Relaxed crystal structures

Mg3As2 (Pbcn), relaxed in r2SCAN:
{"group": "Pbcn", "cell": {"a": 9.666, "b": 6.778, "c": 6.782}, "sites": [["As", "8d", 0.1198, 0.2513, 0.0244], ["Mg", "4c", 0, 0.5332, 0.25], ["Mg", "8d", 0.1412, 0.115, 0.3966]]}

Ca3As2 (Pbcn), relaxed in r2SCAN:
{"group": "Pbcn", "cell": {"a": 10.559, "b": 7.455, "c": 7.622}, "sites": [["As", "8d", 0.1146, 0.2528, 0.0335], ["Ca", "4c", 0, 0.5431, 0.25], ["Ca", "8d", 0.1481, 0.1076, 0.3923]]}

Ca2MgN2 (Pbcn), relaxed in r2SCAN:
{"group": "Pbcn", "cell": {"a": 9.183, "b": 5.757, "c": 5.737}, "sites": [["N", "8d", 0.1056, 0.2767, 0.0196], ["Mg", "4c", 0, 0.5376, 0.25], ["Ca", "8d", 0.1538, 0.1209, 0.4017]]}
